Relaxed surfaces of Ca3PdCu (P21/m)

Miller indices refer to the conventional cell with roughly a = 8.0 Å, b = 4.2 Å, c = 8.4 Å, beta = 110.2°. A slab's termination, or an adsorbate's site, needn't be the most stable one. Unless it was free, the lattice is the bulk crystal's, which may come from another functional.

A (011) slab (30 Ca, 10 Cu and 10 Pd atoms), relaxed in r2SCAN+rVV10:
50
Lattice="7.8729 0 0 -2.9613 8.8122 0 0 0 33.5544" pbc="T T F"
Ca 0.388 5.01 7.733
Ca 3.902 6.742 8.323
Ca 5.127 3.071 8.506
Cu -1.142 7.267 8.909
Pd 2.5 4.234 9.365
Ca 2.627 1.103 9.73
Pd 5.73 0.417 9.809
Cu -1.695 5.35 10.039
Ca 1.181 6.656 10.777
Ca -0.022 3.027 11.068
Ca 4.982 7.883 11.463
Ca 3.838 4.302 11.839
Ca 5.092 1.04 12.426
Cu -1.291 5.389 12.406
Pd 2.129 1.715 12.729
Pd 2.711 7.073 13.373
Cu 6.222 3.465 13.75
Ca -0.272 7.835 13.828
Ca 1.117 4.543 14.299
Ca 0.028 1.062 14.837
Ca 4.858 5.767 15.019
Ca 3.768 2.291 15.508
Cu 6.546 3.383 16.094
Ca 2.244 7.83 16.165
Pd -0.7 8.701 16.624
Pd 2.65 4.974 16.931
Ca -0.294 5.844 17.389
Cu 6.238 1.479 17.46
Ca 1.144 2.571 18.046
Ca 4.965 7.907 18.535
Ca 4.884 3.8 18.718
Ca 3.795 0.319 19.255
Ca 2.223 5.839 19.726
Cu 6.563 1.397 19.804
Pd -0.761 6.602 20.181
Pd 2.782 3.148 20.826
Ca -0.181 3.822 21.129
Cu 3.241 8.286 21.148
Ca 1.073 0.56 21.715
Ca 4.841 5.791 22.091
Ca 4.933 1.835 22.486
Ca 0.769 7.019 22.778
Cu 3.645 8.325 23.516
Pd -0.818 4.445 23.746
Ca 2.285 3.76 23.824
Pd 2.412 0.628 24.189
Cu 3.093 6.407 24.646
Ca -0.216 1.791 25.049
Ca -1.952 6.933 25.231
Ca 1.563 8.665 25.821

A (20-1) slab (18 Ca, 6 Cu and 6 Pd atoms), relaxed in r2SCAN+rVV10 with the first 12 atoms held:
30
Lattice="4.1718 0 0 0 15.6463 0 0 0 26.3657" pbc="T T F"
Ca 1.043 4.711 11.044
Ca 1.043 13.883 11.416
Ca 3.129 1.763 11.752
Ca 3.129 10.935 12.123
Ca 3.129 7.119 12.77
Cu 3.129 4.224 13.438
Pd 1.043 9.121 13.445
Cu 1.043 3.109 13.635
Pd 3.129 13.858 13.629
Ca 1.043 0.213 14.304
Ca 1.043 12.043 14.95
Ca 1.043 5.569 15.321
Ca 1.043 6.591 7.588
Ca 3.129 10.316 7.925
Ca 3.129 3.348 8.36
Ca 3.129 15.321 8.632
Pd 1.043 1.622 9.641
Pd 3.129 6.449 9.63
Cu 1.043 11.444 9.714
Cu 3.129 12.569 9.711
Ca 1.043 8.544 10.375
Ca 3.129 8.984 15.71
Ca 3.129 2.648 15.898
Pd 1.043 1.034 17.068
Cu 3.129 11.501 17.146
Ca 3.129 14.597 17.112
Pd 3.129 5.574 17.437
Cu 1.043 10.391 17.356
Ca 1.043 7.493 18.447
Ca 1.043 3.757 18.623

A (111) slab (24 Ca, 8 Cu and 8 Pd atoms), relaxed in r2SCAN+rVV10:
40
Lattice="8.9099 0 0 -0.6633 9.2728 0 0 0 26.543" pbc="T T F"
Cu 1.225 6.186 7.706
Ca 6.949 5.508 8.067
Ca 4 0.415 8.306
Pd 4.645 3.454 8.382
Ca 7.046 1.897 8.529
Ca -0.07 8.532 8.721
Ca 1.654 3.221 8.769
Ca 3.654 6.168 9.418
Pd 6.008 8.316 9.401
Cu 0.405 5.67 9.814
Cu 7.992 3.844 10.554
Pd 2.432 1.118 10.79
Ca 4.868 3.23 11.154
Ca 6.864 6.379 11.635
Ca 4.41 9.027 11.642
Ca 1.315 7.645 11.732
Ca 8.44 0.988 11.821
Ca 1.502 4.108 12.388
Pd 3.925 6.147 12.434
Cu 7.308 3.503 12.826
Cu 5.942 1.736 13.717
Pd -0.248 8.365 14.109
Ca 2.838 1.132 14.155
Ca 4.809 4.251 14.722
Ca 2.362 6.867 14.811
Ca 8.177 5.485 14.901
Ca 5.723 8.134 14.908
Ca 8.382 2.009 15.389
Pd 1.908 4.122 15.753
Cu 5.258 1.396 15.989
Cu 3.272 8.843 16.729
Pd 6.578 6.196 17.142
Ca 0.023 8.344 17.125
Ca 2.686 2.019 17.774
Ca 3.746 5.981 17.822
Ca 6.204 3.342 18.014
Pd 8.604 1.786 18.161
Ca 0.34 4.825 18.237
Ca 5.638 9.004 18.476
Cu 2.451 8.326 18.837
